Relaxed structures from a DFT study of these cases:
- an O vacancy near the interface of amorphous Al2O3 on amorphous In3GaZn2O8
- an O vacancy with added 2 H near the interface of amorphous Al2O3 on amorphous In3GaZn2O8

They can include metastable forms and reference structures, such as a clean host or a free molecule. Learned potentials proposed many of the starting structures, and made any amorphous part.

A periodic cell (Al52Ga10H2In30O157Zn20, charge +2), relaxed in r2SCAN:
271
Lattice="11 0 0 0 11 0 0 0 26.1985" pbc="T T T"
In 8.262 3.533 0.331
O 5.604 7.113 0.53
In 2.594 3.783 0.617
O 1.201 7.645 0.696
Zn 3.515 0.357 0.805
O 10.886 10.487 0.776
O 9.407 5.174 0.898
In 9.391 8.938 0.958
Zn 7.239 0.179 1.145
O 6.008 3.184 1.135
Ga 5.774 5.237 1.067
In 3.52 7.418 1.073
O 3.908 5.212 1.421
In 0.169 6.084 1.614
O 3.195 9.598 1.635
O 9.141 2.264 1.699
Zn 1.254 9.438 1.681
Zn 10.956 2.77 1.793
O 3.289 2.087 1.875
O 1.131 4.22 2.239
O 5.755 0.085 2.408
O 0.824 1.134 2.515
O 9.494 7.429 2.466
O 8.672 10.454 2.478
O 6.615 5.644 2.712
Zn 8.53 5.679 2.675
In 5.313 2.113 2.78
Ga 10.32 0.138 3.108
O 3.909 7.284 3.119
Zn 4.121 5.209 3.433
Ga 2.325 1.619 3.466
O 0.243 9.504 3.498
In 4.279 9.509 3.5
Zn 8.835 2.701 3.594
O 0.653 6.628 3.666
O 7.124 1.932 3.906
O 9.523 4.477 3.971
O 6.146 8.898 4.12
O 3.514 0.416 4.228
O 4.728 3.548 4.17
Ga 10.198 7.81 4.173
In 7.274 10.664 4.23
In 0.715 4.521 4.373
Zn 2.388 7.195 4.399
O 9.925 1.319 4.47
In 6.477 6.897 4.578
O 1.777 2.668 4.884
O 2.704 5.349 4.867
O 8.579 7.123 5.05
O 2.982 8.827 5.213
Zn 1.173 9.604 5.26
In 6.314 2.866 5.615
O 6.876 4.997 5.661
O 8.752 10.095 5.679
O 10.884 8.183 5.903
Zn 4.271 0.507 6.029
O 6.281 0.476 5.964
In 8.981 4.989 6.063
In 3.173 3.949 6.245
O 0.125 4.907 6.32
O 5.169 6.947 6.251
In 9.257 0.988 6.441
Zn 1.235 1.62 6.515
O 4.509 2.389 6.587
O 8.158 2.921 6.676
O 1.142 10.697 6.815
In 8.883 8.398 6.928
Zn 0.403 6.63 7.074
In 3.928 8.293 7.132
Zn 5.894 5.503 7.309
O 10.634 2.097 7.415
O 4.291 10.335 7.62
O 2.152 2.851 7.742
O 9.39 6.431 7.67
O 1.829 7.783 7.847
In 6.451 10.766 7.983
O 4.205 4.734 8.073
O 7.15 8.739 8.055
Ga 0.955 9.483 8.165
O 8.399 0.557 8.351
In 4.033 2.546 8.694
In 7.823 2.759 8.795
O 10.203 9.148 8.778
O 5.981 1.72 8.874
O 6.859 4.817 8.89
In 0.397 3.033 9.074
Zn 8.647 5.604 9.263
O 4.376 8.063 9.266
O 9.459 3.849 9.682
Zn 2.326 7.512 9.803
O 1.82 9.681 9.798
In 3.951 10.138 9.866
O 3.263 1.114 10.02
In 6.578 8.21 9.999
In 4.875 5.193 10.054
In 9.278 0.059 10.156
O 6.067 10.268 10.218
O 10.853 1.353 10.335
Ga 10.198 8.045 10.331
O 1.852 3.725 10.379
O 8.537 7.203 10.425
Zn 1.482 0.436 10.647
O 0.58 6.911 10.608
O 4.668 3.242 10.71
O 7.977 1.655 10.85
Zn 5.993 1.616 10.898
O 3.236 6.292 11.054
O 6.043 6.487 11.173
Ga 3.023 2.711 11.53
O 9.889 9.511 11.511
In 9.258 2.947 11.806
In 1.458 5.29 11.819
O 3.721 9.536 12.009
Zn 7.91 6.349 12.133
O 2.096 1.268 12.312
In 4.484 7.484 12.283
O 10.846 4.025 12.406
O 7.967 4.499 12.6
O 6.255 8.594 12.625
O 5.315 1.247 12.679
Zn 5.518 10.364 12.748
O 2.895 4.032 12.836
O 10.012 1.402 13.282
Ga 9.931 8.953 13.285
O 8.707 7.553 13.496
Ga 0.829 1.441 13.577
In 2.465 9.483 13.654
O 0.634 8.386 13.757
O 0.944 5.647 14.04
O 3.413 7.555 14.016
Al 10.953 4.229 14.129
Ga 5.878 2.056 14.199
O 5.679 3.903 14.272
Al 7.538 4.198 14.282
Zn 3.845 4.496 14.323
O 7.686 2.401 14.5
In 7.122 8.499 14.539
O 1.323 10.968 14.587
O 0.897 2.872 14.737
O 6.311 10.423 14.672
O 9.407 9.924 14.803
O 9.454 4.491 15.037
Al 0.763 7.08 14.955
In 9.148 1.075 15.193
O 7.28 5.693 15.353
Al 3.628 7.62 15.845
O 3.042 9.378 15.791
O 5.231 1.562 15.936
O 4.034 5.744 15.895
Al 8.973 5.97 15.944
O 10.216 7.249 15.862
O 5.598 7.672 15.942
Al 6.138 0.055 16.276
O 2.975 3.499 16.305
O 1.919 6.869 16.255
Al 9.755 8.954 16.279
Al 1.778 10.53 16.266
Al 5.759 5.827 16.363
Al 1.2 2.626 16.474
O 8.07 8.455 16.599
O 10.37 2.049 16.733
Al 2.378 5.17 16.703
O 7.823 0.381 16.79
O 2.007 1.132 16.939
Al 4.525 2.864 16.95
O 0.257 9.731 16.956
O 0.628 4.276 17.111
O 5.72 4.175 17.24
Al 9.781 3.598 17.415
O 5.499 9.859 17.437
O 8.891 5.181 17.538
Al 6.531 8.256 17.451
O 8.044 2.906 17.821
O 3.856 7.724 17.917
O 6.622 6.401 17.952
Al 7.266 4.473 18.098
Al 7.94 1.255 18.306
Al 4.051 9.393 18.312
O 2.57 10.267 18.317
O 4.171 2.044 18.466
O 2.533 5.274 18.476
Al 2.525 1.15 18.736
Al 0.802 9.62 18.685
O 1.412 2.568 18.941
Al 2.65 6.943 18.934
O 6.458 0.69 19.139
Al 1.075 4.362 19.097
O 1.274 7.979 19.121
O 6.835 8.558 19.217
O 10.141 3.504 19.265
O 10.128 9.09 19.317
O 9.26 0.892 19.441
O 0.004 5.739 19.501
O 0.692 0.201 19.6
Al 10.835 1.867 19.586
Al 7.205 6.821 19.651
O 7.485 4.745 19.884
Al 10.647 7.436 19.907
Al 5.028 1.573 19.96
Al 9.403 5.062 20.037
Al 6.394 10.118 20.047
O 8.895 6.832 20.091
O 4.614 9.349 20.17
Al 9.477 10.349 20.311
O 3.364 0.876 20.444
O 3.293 6.808 20.599
O 5.848 6.391 20.764
O 5.88 2.833 20.967
O 1.746 4.365 21.002
O 7.901 10.107 21.033
Al 4.749 7.751 21.167
O 0.341 1.909 21.337
Al 6.091 4.653 21.28
Al 0.91 0.165 21.435
O 5.607 0.301 21.403
O 2.05 9.769 21.423
Al 3.76 10.459 21.529
O 0.21 7.389 21.617
Al 2.902 5.494 21.707
O 9.725 4.816 21.826
O 10.35 10.322 21.839
Al 1.301 3.09 22.155
O 4.324 4.561 22.226
O 6.341 8.438 22.242
Al 6.442 1.687 22.274
Al 1.725 8.201 22.33
O 3.696 8.383 22.526
Al 0.139 5.81 22.582
Al 7.594 9.585 22.642
O 8.162 2.123 22.745
O 7.163 4.738 22.773
Al 8.714 3.845 22.911
H 6.176 7.664 22.874
O 1.953 6.376 22.97
O 2.679 2.408 23.088
O 1.089 0.308 23.241
O 3.921 10.94 23.345
O 0.609 4.133 23.363
Al 4.111 3.345 23.51
Al 10.78 10.099 23.567
O 7.025 10.985 23.633
O 5.567 2.34 23.674
O 5.341 6.602 23.661
O 8.973 9.098 23.799
O 0.888 8.687 23.937
Al 2.539 0.837 23.974
Al 4.242 7.841 24.104
Al 6.672 5.687 24.199
Al 8.364 1.165 24.277
O 10.576 6.406 24.254
Al 5.336 10.795 24.432
O 9.939 0.411 24.643
O 9.286 3.794 24.584
H 8.594 9.494 24.64
O 7.633 7.077 24.811
O 5.305 9.074 24.832
Al 9.35 7.425 24.949
Al 0.011 4.131 25.015
Al 1.307 7.054 25.033
O 3.049 7.379 25.227
O 4.015 3.431 25.278
O 2.077 0.622 25.636
O 7.445 1.758 25.642
Al 5.648 2.536 25.623
O 6.569 4.608 25.558
O 5.015 0.812 25.809
O 1.198 5.236 25.823
Al 6.543 8.217 25.8
Al 0.311 0.824 25.898
O 0.396 2.635 25.98
O 7.527 9.605 26.19

A periodic cell (Al52Ga10H2In30O157Zn20, charge +2), relaxed in r2SCAN:
271
Lattice="11 0 0 0 11 0 0 0 26.1985" pbc="T T T"
O 7.43 9.561 0.13
In 8.2 3.443 0.307
H 8.928 5.939 0.431
O 5.595 7.121 0.543
In 2.61 3.802 0.62
O 1.191 7.677 0.69
Zn 3.459 0.345 0.807
In 9.384 8.955 0.819
O 10.84 10.555 0.846
O 9.294 5.212 0.963
O 5.993 3.145 1.076
Ga 5.79 5.272 1.075
In 3.524 7.441 1.073
Zn 7.122 0.046 1.253
O 3.918 5.216 1.432
In 0.209 6.117 1.639
O 9.182 2.361 1.713
Zn 1.22 9.455 1.689
O 3.161 9.596 1.66
Zn 0.028 2.707 1.773
O 3.27 2.09 1.881
O 1.101 4.238 2.237
O 9.547 7.437 2.391
O 5.654 0.088 2.487
O 8.63 10.458 2.523
O 0.837 1.123 2.577
O 6.599 5.648 2.744
In 5.309 2.143 2.764
Zn 8.5 5.812 2.966
Ga 10.295 0.133 3.09
O 3.91 7.295 3.13
Zn 4.129 5.219 3.441
Ga 2.333 1.631 3.504
O 0.228 9.508 3.516
In 4.25 9.533 3.527
Zn 8.837 2.701 3.606
O 0.658 6.64 3.683
O 7.113 1.946 3.892
O 9.533 4.47 4.007
Ga 10.208 7.858 4.138
O 4.728 3.552 4.164
O 6.105 8.928 4.204
O 3.453 0.403 4.296
In 7.269 10.678 4.274
In 0.716 4.528 4.386
Zn 2.396 7.197 4.419
O 9.898 1.302 4.474
In 6.408 6.921 4.62
O 1.772 2.692 4.908
O 2.707 5.35 4.872
O 8.57 7.098 4.925
O 2.957 8.829 5.239
Zn 1.159 9.62 5.281
In 6.306 2.879 5.61
O 6.878 5.017 5.679
O 8.736 10.093 5.716
O 10.854 8.185 5.899
O 6.282 0.515 5.987
Zn 4.27 0.535 6.056
In 8.988 4.943 6.102
In 3.145 3.977 6.29
O 0.144 4.916 6.341
O 5.112 6.919 6.278
In 9.275 0.984 6.461
Zn 1.228 1.632 6.53
O 4.502 2.423 6.595
O 8.146 2.921 6.683
O 1.074 10.712 6.837
In 8.883 8.396 6.935
Zn 0.399 6.647 7.066
In 3.911 8.306 7.151
Zn 5.885 5.492 7.331
O 10.62 2.164 7.395
O 9.354 6.425 7.647
O 4.29 10.346 7.63
O 2.151 2.838 7.769
O 1.812 7.795 7.857
O 7.131 8.724 8.034
In 6.458 10.766 7.992
O 4.189 4.737 8.1
Ga 0.938 9.491 8.188
O 8.407 0.561 8.367
In 4.038 2.542 8.708
In 7.822 2.757 8.809
O 10.189 9.131 8.784
O 5.982 1.717 8.888
O 6.852 4.809 8.902
In 0.391 3.038 9.091
Zn 8.637 5.605 9.27
O 4.367 8.069 9.274
O 9.454 3.855 9.695
Zn 2.317 7.517 9.817
O 1.817 9.681 9.812
In 3.957 10.14 9.88
O 3.267 1.109 10.029
In 6.575 8.203 9.99
In 4.86 5.191 10.075
In 9.265 0.063 10.186
O 6.085 10.259 10.207
O 10.856 1.341 10.317
Ga 10.193 8.045 10.346
O 1.847 3.732 10.394
O 8.532 7.202 10.423
O 0.573 6.907 10.618
Zn 1.486 0.439 10.658
O 4.666 3.239 10.722
Zn 5.991 1.621 10.913
O 7.976 1.665 10.866
O 3.231 6.297 11.063
O 6.044 6.488 11.17
Ga 3.019 2.718 11.544
O 9.884 9.512 11.52
In 9.251 2.955 11.834
In 1.456 5.294 11.841
O 3.734 9.535 12.009
Zn 7.907 6.359 12.142
O 2.094 1.276 12.316
In 4.495 7.482 12.289
O 10.849 4.02 12.43
O 7.965 4.51 12.609
O 6.265 8.59 12.632
O 5.319 1.241 12.688
O 2.901 4.038 12.845
Zn 5.522 10.359 12.771
O 10.018 1.396 13.285
Ga 9.936 8.954 13.296
O 8.713 7.553 13.5
Ga 0.837 1.439 13.594
In 2.466 9.469 13.644
O 0.638 8.371 13.743
O 3.415 7.538 14.008
O 0.952 5.639 14.056
Ga 5.886 2.055 14.206
Al 10.962 4.219 14.157
O 5.685 3.9 14.275
Al 7.54 4.2 14.292
Zn 3.85 4.492 14.338
O 7.698 2.401 14.49
In 7.132 8.498 14.549
O 1.324 10.95 14.574
O 6.318 10.421 14.676
O 0.899 2.859 14.763
O 9.412 9.922 14.811
Al 0.768 7.081 14.957
O 9.453 4.486 15.051
In 9.162 1.079 15.202
O 7.283 5.696 15.357
Al 3.64 7.621 15.839
O 3.068 9.378 15.759
O 5.24 1.564 15.939
O 4.04 5.748 15.895
Al 8.974 5.977 15.95
O 10.222 7.249 15.861
O 5.611 7.671 15.942
Al 6.143 0.056 16.279
O 2.982 3.506 16.307
O 1.93 6.884 16.251
Al 9.768 8.953 16.289
Al 1.805 10.521 16.25
Al 5.762 5.828 16.372
Al 1.214 2.629 16.515
O 8.082 8.448 16.606
Al 2.373 5.177 16.693
O 7.83 0.386 16.784
O 10.377 2.052 16.755
O 2.035 1.122 16.911
O 0.283 9.723 16.934
Al 4.528 2.866 16.956
O 0.623 4.306 17.084
O 5.724 4.177 17.246
Al 9.785 3.616 17.406
O 5.518 9.854 17.439
O 8.892 5.194 17.543
Al 6.543 8.253 17.459
O 8.048 2.915 17.813
O 3.875 7.721 17.907
O 6.625 6.401 17.962
Al 7.271 4.479 18.107
Al 7.946 1.264 18.297
Al 4.078 9.384 18.32
O 2.6 10.25 18.282
O 4.175 2.04 18.465
O 2.535 5.28 18.462
Al 2.515 1.131 18.72
Al 0.825 9.619 18.662
O 1.414 2.586 18.849
Al 2.665 6.945 18.923
O 6.468 0.695 19.137
Al 1.083 4.372 19.091
O 1.287 7.979 19.112
O 6.841 8.557 19.225
O 10.15 3.511 19.256
O 10.139 9.095 19.275
O 9.283 0.884 19.402
O 0.767 0.233 19.524
Al 10.851 1.867 19.535
O 0.013 5.741 19.512
Al 7.215 6.82 19.663
O 7.499 4.744 19.893
Al 10.658 7.444 19.901
Al 5.033 1.581 19.96
Al 9.414 5.061 20.052
O 8.906 6.835 20.097
Al 6.401 10.124 20.058
O 4.624 9.346 20.172
Al 9.452 10.339 20.27
O 3.354 0.89 20.437
O 3.32 6.795 20.577
O 5.867 6.383 20.784
O 5.901 2.827 20.98
O 1.781 4.338 20.968
O 7.897 10.121 21.034
Al 4.763 7.745 21.175
O 0.383 1.921 21.277
Al 6.108 4.645 21.302
Al 0.951 0.179 21.38
O 5.594 0.311 21.39
O 2.079 9.763 21.396
Al 3.772 10.474 21.505
O 0.228 7.401 21.604
Al 2.915 5.482 21.683
O 10.399 10.374 21.721
O 9.725 4.806 21.844
Al 1.322 3.083 22.132
O 4.329 4.543 22.223
O 6.339 8.436 22.242
Al 6.45 1.667 22.282
Al 1.75 8.196 22.314
O 3.692 8.329 22.533
Al 0.139 5.829 22.587
Al 7.674 9.517 22.648
O 8.165 2.089 22.793
O 7.178 4.71 22.805
Al 8.729 3.816 22.944
O 1.957 6.351 22.938
H 6.195 7.67 22.872
O 2.679 2.39 23.096
O 1.066 0.297 23.201
O 0.621 4.123 23.346
O 3.913 10.912 23.322
Al 4.113 3.331 23.509
O 9.13 9.014 23.491
Al 10.717 10.054 23.458
O 7.005 10.911 23.625
O 5.556 2.305 23.683
O 5.349 6.552 23.692
Al 2.518 0.793 23.946
O 0.919 8.697 23.919
Al 4.223 7.769 24.107
Al 6.729 5.71 24.212
O 10.572 6.465 24.238
Al 8.327 1.031 24.283
Al 5.319 10.721 24.406
O 9.936 0.363 24.617
O 9.301 3.833 24.628
Al 9.357 7.688 24.638
O 7.667 7.142 24.771
O 5.264 9.021 24.83
Al 0.045 4.069 24.99
Al 1.26 7.099 25.028
O 3.024 7.314 25.234
O 4.03 3.41 25.285
O 2.055 0.556 25.61
O 7.411 1.702 25.614
Al 5.601 2.407 25.615
O 6.698 4.742 25.652
O 4.975 0.722 25.803
Al 0.288 0.773 25.831
Al 6.532 8.205 25.782
O 1.133 5.224 25.856
O 0.407 2.587 25.959

A periodic cell (Al52Ga10H2In30O157Zn20, charge +4), relaxed in HSE06:
271
Lattice="11 0 0 0 11 0 0 0 26.1985" pbc="T T T"
In 8.33 3.615 0.092
O 10.988 7.456 0.057
O 5.728 6.932 0.514
O 0.108 10.422 0.459
In 2.609 3.699 0.641
O 9.201 5.483 0.565
Zn 3.687 0.353 0.781
O 5.932 3.116 1.143
Ga 5.745 5.07 1.053
In 3.772 7.43 1.089
In 9.662 9.163 1.222
Zn 7.656 0.923 1.416
O 3.868 5.186 1.427
In 0.1 5.929 1.519
Zn 10.976 2.304 1.649
O 9.031 2.446 1.636
O 3.226 9.602 1.69
O 3.268 2.043 1.936
Zn 1.37 10.162 1.899
O 0.943 4.01 2.128
O 6.039 0.215 2.335
O 9.488 7.473 2.435
O 8.828 10.653 2.498
Zn 8.406 5.844 2.61
O 0.839 0.897 2.741
O 6.535 5.592 2.73
In 5.298 2.101 2.832
O 3.966 7.273 3.113
Zn 4.178 5.176 3.44
Ga 2.376 1.589 3.547
O 0.71 6.576 3.454
O 0.214 9.464 3.53
Zn 8.83 2.878 3.568
In 4.232 9.444 3.583
Ga 10.175 0.034 3.788
O 9.5 4.661 3.825
O 7.169 2.025 3.936
Ga 10.252 7.709 4.117
O 6.136 8.946 4.119
O 3.675 0.422 4.219
O 4.736 3.522 4.203
In 7.2 10.734 4.19
In 0.704 4.438 4.27
Zn 2.398 7.106 4.344
O 10.008 1.669 4.575
In 6.476 6.94 4.604
O 2.679 5.27 4.802
O 1.802 2.644 4.915
O 8.571 7.217 5.016
O 2.948 8.752 5.179
Zn 1.185 9.513 5.34
O 9.022 10.316 5.354
In 6.319 2.942 5.63
O 6.903 5.058 5.638
O 10.897 8.098 5.837
O 6.436 0.517 6.011
In 8.986 5.042 6.025
Zn 4.387 0.527 6.062
O 0.099 4.952 6.158
O 5.107 6.92 6.18
In 3.144 3.94 6.27
In 9.168 1.173 6.487
Zn 1.197 1.638 6.596
O 4.537 2.403 6.603
O 8.108 3.033 6.747
O 1.13 10.692 6.817
In 8.98 8.427 6.865
Zn 0.41 6.591 7.099
In 3.915 8.264 7.117
Zn 5.882 5.522 7.296
O 10.608 2.207 7.444
O 9.412 6.421 7.633
O 4.365 10.281 7.555
O 2.151 2.868 7.785
O 1.824 7.785 7.822
O 7.221 8.761 7.865
O 4.195 4.74 8.037
In 6.486 10.781 8.037
Ga 0.967 9.504 8.199
O 8.421 0.582 8.381
In 4.027 2.524 8.706
O 10.219 9.096 8.698
O 5.991 1.742 8.935
In 7.778 2.842 8.869
O 6.837 4.885 8.885
In 0.349 3.03 9.161
O 4.444 7.998 9.166
Zn 8.668 5.618 9.254
O 9.421 3.866 9.759
Zn 2.219 7.536 9.817
In 6.584 8.114 9.79
O 1.864 9.631 9.801
O 3.351 0.998 9.926
In 4.012 10.052 9.856
In 4.759 5.267 10.019
O 6.135 10.136 10.127
O 10.944 1.256 10.249
In 9.245 0.172 10.253
Ga 10.127 8.101 10.315
O 1.747 3.848 10.417
O 8.487 7.228 10.384
Zn 1.609 0.453 10.642
O 0.482 6.946 10.624
O 4.557 3.304 10.689
Zn 5.921 1.703 10.938
O 7.956 1.747 10.907
O 3.168 6.367 11.028
O 5.986 6.525 11.113
O 9.828 9.551 11.497
Ga 2.932 2.927 11.587
In 1.34 5.405 11.886
In 9.141 3.048 11.97
O 3.723 9.524 11.998
Zn 7.81 6.484 12.165
O 2.099 1.427 12.268
In 4.469 7.47 12.294
O 10.775 4.066 12.509
O 5.352 1.21 12.682
O 7.917 4.63 12.719
O 2.867 4.242 12.848
O 6.199 8.533 12.754
Zn 5.503 10.323 12.799
O 10.02 1.453 13.312
Ga 9.908 9 13.294
O 8.68 7.626 13.513
Ga 0.849 1.488 13.577
In 2.456 9.433 13.643
O 0.599 8.415 13.776
O 3.389 7.521 14.012
O 0.863 5.715 14.056
Ga 5.881 1.987 14.226
Al 10.959 4.253 14.236
O 5.577 3.839 14.29
Al 7.34 4.219 14.314
Zn 3.766 4.485 14.424
O 7.685 2.451 14.465
O 1.386 10.993 14.517
In 7.116 8.549 14.606
O 6.332 10.49 14.692
O 0.959 2.904 14.752
O 9.396 9.977 14.812
Al 0.728 7.126 15.002
In 9.148 1.124 15.22
O 9.58 4.445 15.349
O 7.282 5.641 15.445
O 3.049 9.379 15.735
Al 3.621 7.636 15.845
O 10.178 7.281 15.9
O 5.246 1.57 15.957
O 4.028 5.785 15.952
O 5.6 7.686 15.97
Al 8.964 5.986 16.051
Al 1.813 10.55 16.214
Al 6.144 0.067 16.317
O 3.003 3.546 16.32
O 1.91 6.901 16.273
Al 9.735 8.996 16.279
Al 5.738 5.872 16.443
Al 1.232 2.659 16.503
O 8.053 8.499 16.622
O 10.409 2.072 16.734
O 7.827 0.426 16.801
Al 2.393 5.22 16.765
O 2.034 1.148 16.887
O 0.277 9.742 16.89
Al 4.537 2.877 16.954
O 0.687 4.33 17.116
Al 9.781 3.661 17.287
O 5.704 4.198 17.276
O 5.491 9.862 17.437
Al 6.521 8.291 17.496
O 8.894 5.242 17.676
O 8.048 2.931 17.802
O 6.607 6.436 17.985
O 3.854 7.745 17.974
Al 7.257 4.482 18.108
O 2.589 10.267 18.243
Al 7.923 1.278 18.331
O 4.177 2.002 18.431
Al 4.075 9.411 18.369
O 2.543 5.333 18.538
Al 0.805 9.631 18.599
Al 2.521 1.139 18.676
O 1.446 2.6 18.881
Al 2.645 7 18.999
Al 1.047 4.4 19.059
O 6.48 0.636 19.198
O 10.188 3.538 19.205
O 1.273 8.044 19.181
O 6.815 8.571 19.259
O 10.117 9.123 19.259
O 9.306 0.935 19.397
O 0.763 0.227 19.475
Al 10.866 1.896 19.494
O 10.996 5.796 19.479
Al 7.162 6.841 19.697
Al 5.032 1.54 19.906
O 7.443 4.777 19.878
Al 9.386 5.09 19.923
Al 10.62 7.476 19.899
O 8.87 6.86 20.13
O 4.543 9.39 20.201
Al 6.397 10.034 20.253
Al 9.482 10.397 20.256
O 3.323 0.899 20.43
O 5.758 6.388 20.783
O 3.135 6.957 20.761
O 5.825 2.858 20.87
O 1.729 4.414 20.981
O 7.977 10.228 21.087
Al 6.043 4.643 21.187
Al 1.034 0.165 21.265
O 0.449 1.857 21.282
Al 4.801 7.813 21.332
O 5.567 0.382 21.438
O 2.143 9.822 21.542
Al 3.837 10.546 21.521
O 0.219 7.383 21.624
O 9.703 4.742 21.73
O 10.513 10.386 21.685
Al 2.88 5.498 21.753
O 6.193 8.707 21.997
Al 1.391 3.057 22.056
Al 1.878 8.082 22.142
Al 6.382 1.794 22.201
O 4.268 4.519 22.2
Al 0.078 5.721 22.503
Al 7.584 9.468 22.605
O 8.094 2.048 22.727
O 7.094 4.598 22.663
H 9.504 8.097 22.745
O 3.667 8.252 22.715
Al 8.682 3.78 22.798
O 2.716 2.316 23.026
O 1.896 6.319 23.062
O 0.66 4.047 23.269
O 9.143 8.835 23.268
Al 10.593 10.051 23.395
O 3.961 10.825 23.382
Al 4.09 3.332 23.51
O 1.008 0.26 23.611
O 5.556 2.35 23.653
O 0.914 8.679 23.837
O 7.057 10.753 23.758
Al 2.643 0.807 23.993
O 5.083 6.294 23.993
Al 6.553 5.477 24.086
O 10.494 6.278 24.138
Al 8.253 1.025 24.225
Al 4.193 7.696 24.274
O 9.33 3.749 24.45
H 1.544 9.192 24.359
Al 5.387 10.603 24.446
O 9.766 0.22 24.522
O 7.705 6.672 24.593
Al 0.066 3.95 24.879
Al 1.143 6.814 24.887
O 5.436 8.885 24.959
O 3.963 3.336 25.282
Al 0.422 0.676 25.413
Al 9.325 6.852 25.431
O 2.82 7.498 25.427
O 6.517 4.374 25.471
O 7.503 1.735 25.649
Al 5.663 2.494 25.581
Al 6.758 7.821 25.623
O 2.259 0.712 25.683
O 5.108 0.735 25.744
O 0.279 2.441 25.839
O 1.172 5.081 25.8
O 8.359 8.365 26.103
